Relaxed point defects in ZnSn2O5 (Cmcm)

Each is one defect in a periodic cell, named by the atoms that it adds and removes. Nearby atoms may have rearranged, and its site needn't be the most stable one. Unless it was free, the lattice is the bulk crystal's, which may come from another functional.

As in place of one O atom (AsO49Sn20Zn10, charge +2, atomic moments summing to 0.6 μB), loosely relaxed in r2SCAN:
80
Lattice="0 0 -10.2799 0 10.3261 0 9.842 5.1631 0" pbc="T T T"
O 3.902 3.264 -9.88
O 1.984 8.42 -9.791
Sn 1.949 3.707 -9.685
O 5.85 8.352 -9.692
O 0 3.222 -9.602
Sn 5.857 3.791 -9.607
Sn 7.851 8.923 -9.594
Sn 3.901 8.993 -9.6
O 7.795 13.514 -9.378
Sn 0.009 8.94 -9.292
O 3.873 10.941 -9.161
O 0.193 0.625 -9.086
O 7.655 10.837 -9.084
O 2.156 5.698 -8.968
O 5.421 5.732 -9.049
Zn 0.042 1.984 -7.712
O 2.082 2.962 -7.71
As 0.788 5.997 -7.714
Zn 3.795 6.036 -7.708
Zn 6.076 7.18 -7.715
O 7.852 8.017 -7.71
O 4.045 8.056 -7.709
Zn 3.812 12.192 -7.712
Zn 7.353 12.157 -7.708
O 5.6 13.24 -7.712
O 2.149 5.7 -6.452
O 5.42 5.734 -6.375
O 0.2 0.626 -6.337
O 7.674 10.838 -6.334
O 3.884 10.942 -6.261
Sn 0.007 8.943 -6.125
O 7.797 13.518 -6.053
O 0 3.223 -5.814
Sn 5.858 3.793 -5.818
Sn 7.85 8.922 -5.825
Sn 3.899 8.993 -5.818
Sn 1.95 3.709 -5.737
O 5.849 8.356 -5.725
O 1.981 8.421 -5.632
O 3.904 3.265 -5.541
O 9.803 12.184 -5.015
O 7.834 7.075 -4.785
Sn 9.786 6.518 -4.467
Sn 5.861 6.64 -4.454
Sn 7.886 11.755 -4.499
O 5.945 12.394 -4.477
Sn 1.887 6.729 -4.409
Sn 3.944 11.805 -4.39
O 1.912 2.048 -4.346
O 3.888 7.21 -4.307
O 9.642 14.867 -4.152
O 6.069 4.714 -4.012
O 1.865 4.768 -4.006
O 7.929 9.809 -3.991
O 4.009 9.867 -3.953
O 3.988 2.458 -2.571
Zn 1.948 3.377 -2.572
Zn 5.972 3.356 -2.572
O 9.612 7.375 -2.571
O 1.532 7.518 -2.57
O 6.057 7.539 -2.571
Zn 4.17 8.537 -2.57
Zn 7.905 8.516 -2.565
O 8.004 12.619 -2.568
Zn 9.684 13.813 -2.574
O 4.019 9.866 -1.185
O 6.071 4.713 -1.132
O 1.866 4.765 -1.136
O 7.936 9.814 -1.144
O 9.646 14.859 -0.989
O 1.91 2.045 -0.796
O 3.89 7.208 -0.84
Sn 3.942 11.804 -0.753
Sn 9.785 6.512 -0.677
Sn 5.861 6.637 -0.688
Sn 1.889 6.727 -0.732
O 5.941 12.393 -0.667
Sn 7.885 11.761 -0.634
O 7.834 7.08 -0.364
O 9.807 12.172 -0.112

Cu in place of one Zn atom (CuO50Sn20Zn9, charge -1), loosely relaxed in r2SCAN:
80
Lattice="0 0 -10.2799 0 10.3261 0 9.842 5.1631 0" pbc="T T T"
O 3.964 3.24 -9.864
O 5.88 8.406 -9.869
Sn 1.98 3.74 -9.571
Sn 5.9 3.787 -9.627
O 2 8.331 -9.607
Sn 3.944 8.947 -9.623
Sn 7.864 8.904 -9.57
O 7.843 13.497 -9.622
O 0.001 3.165 -9.495
Sn 0.001 8.891 -9.547
O 2.079 5.692 -9.114
O 5.81 5.729 -9.149
O 9.811 5.657 -9.067
O 4.036 10.892 -9.149
O 7.763 10.858 -9.116
Cu 0.004 1.838 -7.697
O 2.27 2.91 -7.718
Zn 2.014 7.045 -7.708
Zn 5.835 7.024 -7.713
O 4.033 8.062 -7.713
O 7.566 8.078 -7.717
Zn 4.008 12.193 -7.715
Zn 7.827 12.208 -7.708
O 9.841 13.087 -7.713
O 5.822 13.225 -7.716
O 0.02 0.468 -6.324
O 2.11 5.681 -6.314
O 5.823 5.726 -6.277
O 7.74 10.845 -6.313
O 4.031 10.891 -6.281
O 0.001 3.151 -5.972
Sn 1.975 3.73 -5.863
Sn 0.003 8.866 -5.851
Sn 7.869 8.893 -5.862
Sn 5.899 3.78 -5.802
O 2.009 8.316 -5.809
Sn 3.949 8.947 -5.801
O 7.839 13.48 -5.805
O 3.963 3.233 -5.564
O 5.884 8.401 -5.555
O 0.002 7.081 -4.702
O 1.937 1.971 -4.59
O 7.91 7.13 -4.592
Sn 0.003 1.352 -4.484
Sn 1.959 6.549 -4.461
Sn 7.887 11.71 -4.459
Sn 5.92 6.609 -4.419
O 3.919 7.154 -4.375
Sn 3.927 11.769 -4.421
O 5.927 12.316 -4.37
O 1.817 4.607 -4
O 6.012 4.663 -3.952
O 8.026 9.768 -3.997
O 9.84 14.901 -3.974
O 3.826 9.825 -3.949
O 0.001 2.256 -2.568
O 3.827 2.368 -2.574
Zn 1.893 3.284 -2.578
Zn 5.962 3.271 -2.576
O 1.833 7.452 -2.575
O 6.012 7.534 -2.572
Zn 3.887 8.433 -2.574
Zn 7.951 8.451 -2.57
O 8.017 12.621 -2.576
Zn 0.009 8.455 -2.537
O 1.839 4.614 -1.159
O 6.01 4.666 -1.2
O 3.827 9.826 -1.197
O 8.009 9.783 -1.155
O 0.012 9.777 -1.125
O 3.913 7.162 -0.762
O 5.929 12.325 -0.771
Sn 1.955 6.555 -0.686
Sn 5.913 6.609 -0.726
Sn 7.891 11.725 -0.688
Sn 3.929 11.773 -0.727
Sn 9.839 6.555 -0.626
O 7.897 7.139 -0.56
O 1.942 1.969 -0.548
O 0.004 7.124 -0.48

Cu in place of one Zn atom (CuO50Sn20Zn9, charge +1), loosely relaxed in r2SCAN:
80
Lattice="0 0 -10.2799 0 10.3261 0 9.842 5.1631 0" pbc="T T T"
O 3.964 3.264 -9.938
O 5.862 8.414 -9.915
O 1.999 8.341 -9.652
Sn 5.892 3.798 -9.643
Sn 3.937 8.967 -9.647
O 7.836 13.486 -9.575
Sn 2.002 3.743 -9.541
Sn 7.827 8.894 -9.535
Sn 9.838 14.005 -9.543
O 5.755 5.737 -9.175
O 9.836 8.243 -9.209
O 4.055 10.907 -9.175
O 2.119 5.696 -9.116
O 7.711 10.845 -9.107
O 9.832 5.675 -9.024
O 2.335 2.894 -7.717
Zn 2.069 7.048 -7.713
Zn 5.759 6.992 -7.722
Cu 9.833 6.956 -7.717
O 0.052 7.946 -7.717
O 7.503 8.028 -7.717
O 4.003 8.092 -7.718
Zn 4.042 12.154 -7.72
Zn 7.707 12.212 -7.717
O 5.79 13.248 -7.717
O 9.838 5.675 -6.41
O 2.122 5.693 -6.315
O 5.754 5.74 -6.264
O 7.71 10.844 -6.326
O 4.063 10.908 -6.261
O 9.837 8.241 -6.225
Sn 2.003 3.74 -5.891
Sn 7.827 8.893 -5.899
O 7.835 13.486 -5.861
Sn 9.837 14.005 -5.891
Sn 5.892 3.801 -5.793
O 1.998 8.336 -5.788
Sn 3.936 8.967 -5.791
O 3.966 3.264 -5.496
O 5.861 8.416 -5.517
O 1.9 1.967 -4.692
O 7.927 7.127 -4.698
O 9.831 12.273 -4.714
Sn 1.943 6.546 -4.461
Sn 9.835 6.555 -4.497
Sn 7.889 11.698 -4.474
Sn 5.912 6.618 -4.41
Sn 3.92 11.788 -4.406
O 3.902 7.157 -4.314
O 5.94 12.329 -4.333
O 9.817 14.938 -4.064
O 1.699 4.595 -4.034
O 6.095 4.678 -3.954
O 8.12 9.75 -4.04
O 3.776 9.845 -3.948
O 3.705 2.362 -2.577
Zn 1.882 3.337 -2.575
Zn 6.109 3.296 -2.58
O 1.762 7.449 -2.577
O 9.831 7.408 -2.577
O 6.119 7.527 -2.578
Zn 3.798 8.451 -2.582
Zn 7.951 8.495 -2.577
O 8.054 12.603 -2.577
Zn 9.832 13.646 -2.577
O 6.097 4.678 -1.202
O 3.788 9.844 -1.212
O 1.704 4.597 -1.117
O 8.115 9.752 -1.114
O 9.82 14.939 -1.09
O 3.902 7.158 -0.84
O 5.938 12.331 -0.819
Sn 1.943 6.549 -0.69
Sn 5.913 6.618 -0.746
Sn 9.835 6.555 -0.657
Sn 7.888 11.699 -0.678
Sn 3.919 11.787 -0.75
O 1.899 1.971 -0.467
O 7.927 7.131 -0.462
O 9.83 12.273 -0.441

Cu in place of one Zn atom (CuO50Sn20Zn9, charge -3), relaxed in r2SCAN:
80
Lattice="0 0 -10.2799 0 10.3261 0 9.842 5.1631 0" pbc="T T T"
O 0 3.222 -9.706
O 3.949 3.21 -9.732
O 5.894 8.373 -9.734
Sn 1.966 3.753 -9.582
Sn 5.906 3.765 -9.595
O 1.977 8.343 -9.645
Sn 0.001 8.927 -9.582
Sn 3.937 8.929 -9.593
Sn 7.875 8.917 -9.581
O 7.866 13.508 -9.649
O 1.975 5.705 -9.111
O 5.876 5.714 -9.118
O 9.837 5.693 -9.117
O 3.964 10.878 -9.117
O 7.864 10.87 -9.111
Cu 0.004 1.902 -7.708
O 2.122 2.904 -7.709
Zn 1.962 7.06 -7.711
Zn 5.902 7.067 -7.711
O -0.001 7.962 -7.708
O 3.965 8.005 -7.707
O 7.72 8.067 -7.709
Zn 3.939 12.231 -7.709
Zn 7.874 12.224 -7.71
O 5.881 13.169 -7.709
O 1.975 5.705 -6.308
O 5.875 5.714 -6.303
O 9.836 5.694 -6.305
O 3.964 10.876 -6.303
O 7.864 10.868 -6.308
Sn 1.968 3.753 -5.836
Sn 5.906 3.766 -5.823
O 1.977 8.346 -5.767
Sn 0.001 8.928 -5.836
Sn 3.938 8.927 -5.823
Sn 7.876 8.916 -5.837
O 7.867 13.51 -5.765
O 0.001 3.224 -5.702
O 3.95 3.21 -5.682
O 5.896 8.375 -5.68
Sn 0 1.412 -4.465
O 1.972 1.982 -4.511
O 0.001 7.142 -4.531
O 3.928 7.145 -4.498
O 7.871 7.147 -4.51
O 5.915 12.309 -4.495
Sn 1.966 6.575 -4.448
Sn 5.903 6.593 -4.438
Sn 7.878 11.738 -4.448
Sn 3.941 11.754 -4.437
O 1.974 4.634 -3.965
O 5.942 4.646 -3.961
O 0.005 9.793 -3.957
O 3.904 9.807 -3.959
O 7.873 9.798 -3.965
O 3.942 2.362 -2.57
Zn 1.942 3.268 -2.569
Zn 5.924 3.276 -2.569
O 1.955 7.505 -2.57
O 5.897 7.524 -2.571
O 9.841 7.497 -2.571
Zn 0.007 8.438 -2.57
Zn 3.925 8.437 -2.567
Zn 7.9 8.436 -2.568
O 7.891 12.67 -2.57
O 1.969 4.632 -1.173
O 5.944 4.645 -1.177
O 0.007 9.79 -1.182
O 3.903 9.808 -1.176
O 7.874 9.799 -1.172
Sn 0 1.41 -0.676
Sn 1.966 6.573 -0.692
Sn 5.903 6.593 -0.703
Sn 7.879 11.739 -0.692
Sn 3.941 11.756 -0.702
O 1.972 1.984 -0.631
O 0.002 7.141 -0.614
O 3.928 7.146 -0.649
O 7.871 7.149 -0.636
O 5.915 12.31 -0.649

Cu in place of one Zn atom (CuO50Sn20Zn9, atomic moments summing to 1 μB), loosely relaxed in r2SCAN:
80
Lattice="0 0 -10.2799 0 10.3261 0 9.842 5.1631 0" pbc="T T T"
O 3.967 3.235 -9.875
O 5.882 8.401 -9.879
Sn 1.988 3.734 -9.564
Sn 5.902 3.783 -9.633
O 2.002 8.325 -9.616
Sn 0.003 8.866 -9.561
Sn 3.946 8.946 -9.632
Sn 7.859 8.899 -9.562
O 7.846 13.49 -9.623
O 0.002 3.107 -9.377
O 5.812 5.727 -9.156
O 4.038 10.889 -9.156
O 9.839 5.648 -9.066
O 2.085 5.684 -9.117
O 7.761 10.85 -9.116
Cu 0.002 1.801 -7.714
O 2.272 2.888 -7.718
Zn 2.033 7.044 -7.72
Zn 5.824 7.015 -7.718
O 0.002 7.939 -7.716
O 4.029 8.067 -7.717
O 7.568 8.056 -7.716
Zn 4.021 12.182 -7.721
Zn 7.814 12.209 -7.717
O 5.826 13.229 -7.717
O 0.006 0.485 -6.358
O 2.099 5.686 -6.319
O 5.815 5.728 -6.278
O 7.751 10.85 -6.318
O 4.034 10.892 -6.281
O 0.001 3.11 -6.061
Sn 1.985 3.735 -5.872
Sn 0.003 8.866 -5.87
Sn 7.861 8.9 -5.869
Sn 5.902 3.784 -5.802
O 2.003 8.326 -5.818
Sn 3.948 8.948 -5.803
O 7.846 13.49 -5.812
O 3.965 3.235 -5.561
O 5.884 8.402 -5.554
O 0.003 7.105 -4.692
O 1.929 1.973 -4.615
O 7.917 7.134 -4.615
Sn 0.002 1.372 -4.496
Sn 1.955 6.551 -4.465
Sn 7.893 11.712 -4.465
Sn 5.919 6.608 -4.421
O 3.915 7.158 -4.379
Sn 3.928 11.77 -4.423
O 5.933 12.32 -4.375
O 1.793 4.606 -4.011
O 6.023 4.665 -3.953
O 0.002 9.759 -4.019
O 3.817 9.828 -3.954
O 8.056 9.768 -4.008
O 0.003 2.25 -2.574
O 3.811 2.364 -2.577
Zn 1.898 3.295 -2.582
Zn 5.977 3.273 -2.579
O 1.824 7.447 -2.578
O 6.033 7.53 -2.576
Zn 3.876 8.437 -2.581
Zn 0.004 8.463 -2.57
Zn 7.953 8.459 -2.578
O 8.025 12.611 -2.578
O 6.027 4.663 -1.202
O 3.817 9.825 -1.203
O 1.798 4.601 -1.147
O 0.007 9.766 -1.128
O 8.053 9.767 -1.144
O 3.913 7.156 -0.776
O 5.933 12.318 -0.779
Sn 1.954 6.548 -0.691
Sn 5.918 6.606 -0.733
Sn 7.894 11.713 -0.69
Sn 3.928 11.769 -0.732
Sn 0.001 1.377 -0.648
O 1.931 1.969 -0.532
O 0.004 7.112 -0.474
O 7.915 7.134 -0.536

Rh in place of one Sn atom (O50RhSn19Zn10, charge -1), loosely relaxed in r2SCAN:
80
Lattice="0 0 -10.2799 0 10.3261 0 9.842 5.1631 0" pbc="T T T"
O 0.001 3.215 -9.815
O 1.944 8.353 -9.726
O 7.902 13.517 -9.729
Sn 5.916 3.721 -9.563
Sn 1.954 3.763 -9.599
Sn 0.002 8.95 -9.625
Sn 3.929 8.885 -9.564
Sn 7.89 8.925 -9.599
O 3.921 3.163 -9.536
O 5.922 8.326 -9.536
O 0 0.569 -9.172
O 1.867 5.711 -9.122
O 5.986 5.668 -9.095
O 3.855 10.832 -9.097
O 7.982 10.873 -9.122
O 1.826 2.875 -7.71
Zn 1.888 7.034 -7.686
Zn 5.939 7.043 -7.704
Zn 9.841 7.034 -7.747
O 3.843 7.95 -7.718
O 8.017 8.041 -7.711
O 0.002 8.1 -7.699
Zn 3.897 12.208 -7.706
Zn 7.96 12.197 -7.689
O 6.011 13.114 -7.718
O 0.003 0.652 -6.279
O 5.961 5.641 -6.338
O 1.828 5.684 -6.286
O 3.883 10.805 -6.34
O 8.016 10.849 -6.288
O 3.923 3.144 -5.912
Sn 5.913 3.703 -5.856
O 5.923 8.305 -5.908
Sn 3.932 8.867 -5.856
Sn 1.952 3.734 -5.792
Sn 7.892 8.899 -5.793
Sn 0.003 9.042 -5.772
O 1.938 8.337 -5.718
O 7.909 13.503 -5.709
O 0 3.314 -5.48
O 3.961 7.095 -4.666
O 5.884 12.257 -4.668
Rh 0 1.522 -4.471
O 2.006 1.976 -4.49
Sn 5.914 6.524 -4.476
O 7.841 7.13 -4.497
Sn 3.931 11.689 -4.476
Sn 1.977 6.579 -4.44
Sn 7.867 11.741 -4.441
O 0.001 7.18 -4.321
O 2.172 4.649 -3.956
O 5.823 4.581 -4
O 4.022 9.745 -4.001
O 7.672 9.811 -3.956
O 0.01 9.889 -3.947
O 4.024 2.26 -2.568
Zn 1.933 3.262 -2.601
Zn 5.855 3.283 -2.568
O 5.823 7.423 -2.57
O 2.129 7.486 -2.569
O 9.837 7.604 -2.569
Zn 3.989 8.445 -2.57
Zn 7.902 8.423 -2.6
O 7.714 12.649 -2.568
Zn 9.834 13.649 -2.611
O 2.063 4.633 -1.176
O -0.001 9.813 -1.2
O 7.776 9.797 -1.175
O 5.83 4.599 -1.141
O 4.011 9.762 -1.142
Sn -0.001 1.443 -0.774
O 0.001 7.162 -0.76
O 1.997 1.989 -0.653
Sn 5.903 6.546 -0.673
Sn 1.977 6.578 -0.708
Sn 3.939 11.71 -0.675
Sn 7.866 11.741 -0.706
O 7.844 7.152 -0.649
O 3.956 7.107 -0.485
O 5.888 12.268 -0.48

Rh in place of one Sn atom (O50RhSn19Zn10, charge +1, atomic moments summing to 1.9 μB), loosely relaxed in r2SCAN:
80
Lattice="0 0 -10.2799 0 10.3261 0 9.842 5.1631 0" pbc="T T T"
O 0.001 3.171 -9.664
O 3.925 3.167 -9.661
O 5.92 8.329 -9.661
Sn 5.892 3.748 -9.587
Sn 1.966 3.761 -9.6
O 1.98 8.336 -9.644
Sn 0.001 8.908 -9.601
Sn 3.953 8.913 -9.588
Sn 7.879 8.923 -9.6
O 7.865 13.498 -9.644
O 0.002 0.526 -9.132
O 1.997 5.697 -9.103
O 5.921 5.69 -9.118
O 3.926 10.855 -9.118
O 7.846 10.859 -9.104
Zn 0 1.919 -7.772
O 1.951 2.848 -7.708
Zn 5.92 7.026 -7.713
Zn 1.976 7.059 -7.713
O 0 8.039 -7.697
O 3.964 7.994 -7.698
O 7.895 8.012 -7.707
Zn 3.922 12.193 -7.714
Zn 7.861 12.218 -7.711
O 5.882 13.158 -7.696
O 1.906 5.718 -6.294
O 5.924 5.673 -6.305
O 9.839 5.765 -6.285
O 3.915 10.839 -6.307
O 7.941 10.879 -6.292
Sn 5.888 3.728 -5.82
Sn 1.958 3.77 -5.842
Sn 0.002 8.924 -5.831
Sn 3.956 8.893 -5.822
Sn 7.886 8.931 -5.84
O 3.899 3.15 -5.718
O 0.001 3.188 -5.704
O 5.945 8.31 -5.72
O 1.964 8.364 -5.731
O 7.881 13.527 -5.727
Rh 0.001 1.44 -4.552
O 1.883 1.873 -4.58
O 7.959 7.038 -4.572
O 3.94 7.127 -4.533
O 5.903 12.287 -4.536
Sn 5.91 6.542 -4.448
Sn 1.97 6.574 -4.429
O 0.001 7.244 -4.437
Sn 3.932 11.707 -4.449
Sn 7.874 11.737 -4.427
O 1.964 4.61 -3.977
O 5.881 4.604 -3.965
O 3.963 9.77 -3.967
O 7.879 9.773 -3.975
O 0.006 9.953 -3.972
O 0.001 2.329 -2.635
O 3.881 2.308 -2.6
Zn 1.905 3.283 -2.558
Zn 5.881 3.267 -2.551
O 1.976 7.494 -2.564
O 5.957 7.472 -2.599
Zn 0.005 8.438 -2.583
Zn 3.965 8.432 -2.555
Zn 7.939 8.444 -2.557
O 7.866 12.66 -2.563
O 1.958 4.646 -1.171
O 5.897 4.631 -1.166
O 0 9.775 -1.191
O 3.944 9.794 -1.167
O 7.887 9.809 -1.171
Sn 0.001 1.397 -0.738
Sn 1.977 6.583 -0.68
Sn 5.921 6.571 -0.698
Sn 3.922 11.734 -0.699
Sn 7.868 11.746 -0.68
O 1.955 1.996 -0.643
O 0.001 7.146 -0.601
O 3.954 7.159 -0.645
O 7.889 7.158 -0.644
O 5.89 12.32 -0.645

Rh in place of one Sn atom (O50RhSn19Zn10, charge +3, atomic moments summing to 1.9 μB), loosely relaxed in r2SCAN:
80
Lattice="0 0 -10.2799 0 10.3261 0 9.842 5.1631 0" pbc="T T T"
O 3.921 3.228 -9.766
O 1.992 8.402 -9.762
O 0.045 3.173 -9.714
Sn 1.987 3.803 -9.649
O 5.969 8.311 -9.622
Sn 0.011 8.928 -9.618
Sn 3.981 8.915 -9.603
Sn 7.929 8.92 -9.597
Sn 5.89 3.753 -9.541
O 7.879 13.494 -9.524
O 0.062 0.536 -9.124
O 1.964 5.727 -9.131
O 6.046 5.699 -9.094
O 3.901 10.847 -9.089
O 7.92 10.846 -9.078
Zn 0.075 1.915 -7.764
Zn 2.004 7.083 -7.768
O 1.997 2.915 -7.729
Zn 5.882 7.033 -7.698
O 0.139 8.024 -7.734
O 3.866 8.031 -7.706
O 8.012 7.972 -7.733
Zn 3.845 12.148 -7.676
Zn 7.988 12.183 -7.694
O 5.667 13.14 -7.692
O 0.134 0.512 -6.318
O 5.71 5.616 -6.344
O 1.859 5.836 -6.292
O 8.134 10.81 -6.301
O 3.597 10.868 -6.208
Sn 5.85 3.68 -5.86
Sn 1.937 3.909 -5.925
O 5.916 8.293 -5.876
Sn 7.911 8.877 -5.892
O 7.862 13.438 -5.943
Sn 9.821 14.003 -5.868
Sn 3.919 8.902 -5.821
O 0.093 3.071 -5.682
O 3.763 3.111 -5.505
O 1.937 8.45 -5.525
O 7.855 7.004 -4.805
O 5.945 12.209 -4.729
Rh 9.664 6.468 -4.637
Sn 5.84 6.498 -4.511
O 3.92 7.139 -4.548
Sn 7.886 11.68 -4.464
Sn 1.946 6.629 -4.394
Sn 4.046 11.675 -4.393
O 9.803 12.4 -4.393
O 9.406 15.018 -4.05
O 1.929 4.636 -4.015
O 5.952 4.56 -4.011
O 7.818 9.713 -4.021
O 4.191 9.753 -3.954
O 1.5 1.499 -3.634
O 0.408 2.128 -2.842
O 4.042 2.334 -2.597
Zn 2.493 3.558 -2.551
O 5.872 7.415 -2.628
O 2 7.552 -2.556
O 7.787 12.601 -2.586
Zn 9.74 13.617 -2.585
Zn 6.032 3.327 -2.527
Zn 3.909 8.438 -2.537
Zn 7.318 8.709 -2.517
O 1.946 4.729 -1.2
O 4.08 9.822 -1.17
O 9.795 14.981 -1.218
O 5.914 4.632 -1.137
O 7.868 9.855 -1.148
O 7.953 7.219 -0.799
Sn 0.062 1.412 -0.694
O 2.001 2.033 -0.697
Sn 5.966 6.56 -0.671
Sn 1.98 6.655 -0.684
O 9.821 12.372 -0.665
O 3.992 7.16 -0.608
Sn 3.964 11.745 -0.649
Sn 7.867 11.774 -0.63
O 5.918 12.333 -0.549

Rh in place of one Sn atom (O50RhSn19Zn10, atomic moments summing to 1 μB), loosely relaxed in r2SCAN:
80
Lattice="0 0 -10.2799 0 10.3261 0 9.842 5.1631 0" pbc="T T T"
O 0.002 3.2 -9.813
O 1.951 8.346 -9.713
O 7.896 13.508 -9.713
Sn 5.908 3.722 -9.563
Sn 1.956 3.76 -9.601
Sn 0.002 8.932 -9.63
Sn 3.939 8.886 -9.564
Sn 7.891 8.922 -9.602
O 3.917 3.154 -9.543
O 5.93 8.316 -9.544
O 0.004 0.551 -9.168
O 1.884 5.703 -9.118
O 5.986 5.667 -9.095
O 3.864 10.831 -9.097
O 7.962 10.865 -9.118
Zn 9.84 7.034 -7.752
O 1.832 2.865 -7.71
Zn 1.915 7.033 -7.697
Zn 5.941 7.036 -7.704
O 3.864 7.959 -7.706
O 8.012 8.031 -7.711
O 0.002 8.076 -7.703
Zn 3.899 12.202 -7.706
Zn 7.93 12.194 -7.699
O 5.989 13.122 -7.705
O -0.001 0.613 -6.276
O 5.981 5.648 -6.323
O 1.821 5.697 -6.283
O 3.864 10.814 -6.326
O 8.027 10.86 -6.283
O 3.907 3.137 -5.858
O 5.939 8.298 -5.859
Sn 1.949 3.748 -5.814
Sn 5.907 3.705 -5.845
Sn 3.94 8.871 -5.846
Sn 7.896 8.911 -5.814
Sn 0.004 8.975 -5.802
O 1.942 8.348 -5.701
O 7.906 13.513 -5.696
O 0.001 3.239 -5.543
O 3.96 7.092 -4.657
O 5.887 12.252 -4.66
Rh 0.002 1.462 -4.501
O 1.944 1.948 -4.511
Sn 5.92 6.528 -4.467
O 7.902 7.111 -4.508
Sn 3.925 11.695 -4.469
Sn 1.984 6.574 -4.432
Sn 7.864 11.738 -4.432
O 0.003 7.22 -4.331
O 2.107 4.629 -3.964
O 5.842 4.585 -3.989
O 4.003 9.751 -3.991
O 7.738 9.793 -3.963
O 0.008 9.926 -3.966
O 3.998 2.267 -2.586
O -0.001 2.383 -2.606
Zn 1.932 3.268 -2.579
Zn 5.855 3.28 -2.556
O 5.846 7.429 -2.584
O 2.113 7.487 -2.569
Zn 3.993 8.443 -2.56
Zn 7.907 8.43 -2.578
O 7.735 12.652 -2.569
Zn 9.84 13.62 -2.6
O 2.058 4.636 -1.176
O 0 9.8 -1.212
O 7.785 9.8 -1.176
O 5.834 4.602 -1.141
O 4.01 9.766 -1.143
Sn 0.001 1.425 -0.769
O 1.991 1.99 -0.67
Sn 5.909 6.546 -0.674
Sn 1.982 6.578 -0.699
O 0.002 7.157 -0.747
O 7.854 7.153 -0.668
Sn 3.937 11.71 -0.676
Sn 7.864 11.741 -0.699
O 3.961 7.116 -0.506
O 5.885 12.279 -0.508

Rh in place of one Sn atom (O50RhSn19Zn10, charge +2, atomic moments summing to 2.8 μB), loosely relaxed in r2SCAN:
80
Lattice="0 0 -10.2799 0 10.3261 0 9.842 5.1631 0" pbc="T T T"
O 0.002 3.167 -9.772
O 1.963 8.335 -9.681
O 7.882 13.497 -9.681
O 3.904 3.138 -9.57
Sn 5.894 3.729 -9.575
Sn 1.956 3.757 -9.593
O 5.94 8.302 -9.572
Sn 0.001 8.905 -9.636
Sn 3.951 8.893 -9.577
Sn 7.89 8.92 -9.593
O 0.004 0.522 -9.178
O 1.926 5.694 -9.103
O 5.999 5.668 -9.108
O 3.846 10.831 -9.11
O 7.921 10.856 -9.103
Zn 0.001 1.863 -7.797
O 1.834 2.861 -7.693
Zn 1.942 7.045 -7.708
Zn 5.884 7.023 -7.723
O 3.899 7.968 -7.698
O 8.013 8.025 -7.694
O 0.003 8.068 -7.711
Zn 3.957 12.184 -7.722
Zn 7.902 12.205 -7.708
O 5.949 13.128 -7.697
O 0.004 0.637 -6.25
O 1.82 5.718 -6.273
O 5.953 5.667 -6.323
O 3.883 10.831 -6.322
O 8.031 10.879 -6.273
Sn 0.001 8.961 -5.851
O 3.906 3.137 -5.791
Sn 5.905 3.723 -5.839
Sn 1.974 3.768 -5.841
O 5.938 8.3 -5.793
Sn 3.94 8.887 -5.839
Sn 7.87 8.929 -5.84
O 1.935 8.382 -5.705
O 7.909 13.547 -5.7
O 0.002 3.191 -5.527
O 3.931 7.112 -4.613
O 5.912 12.271 -4.622
Rh 0.002 1.512 -4.474
O 1.915 1.923 -4.529
Sn 5.889 6.53 -4.468
O 7.928 7.083 -4.534
Sn 3.954 11.696 -4.467
Sn 1.965 6.589 -4.419
Sn 7.879 11.751 -4.421
O 0.001 7.301 -4.35
O 2.008 4.613 -3.968
O 5.861 4.596 -3.983
O 3.979 9.761 -3.984
O 7.833 9.776 -3.969
O 0.004 10.052 -3.957
O 9.837 7.491 -2.671
O 3.957 2.292 -2.603
Zn 5.875 3.281 -2.554
O 2.046 7.496 -2.559
O 5.885 7.453 -2.603
Zn 3.972 8.442 -2.559
O 7.792 12.658 -2.559
Zn 9.84 13.56 -2.555
Zn 2.057 3.295 -2.547
Zn 7.785 8.455 -2.549
O 2.028 4.649 -1.164
O 5.825 4.61 -1.152
O 4.017 9.773 -1.155
O 7.816 9.81 -1.165
O 9.84 14.957 -1.24
Sn 0.001 1.412 -0.758
O 1.97 2.007 -0.73
Sn 5.912 6.545 -0.683
Sn 1.99 6.587 -0.68
O 0.001 7.155 -0.694
O 7.873 7.169 -0.722
Sn 3.932 11.708 -0.685
Sn 7.853 11.748 -0.679
O 3.965 7.14 -0.563
O 5.878 12.302 -0.559
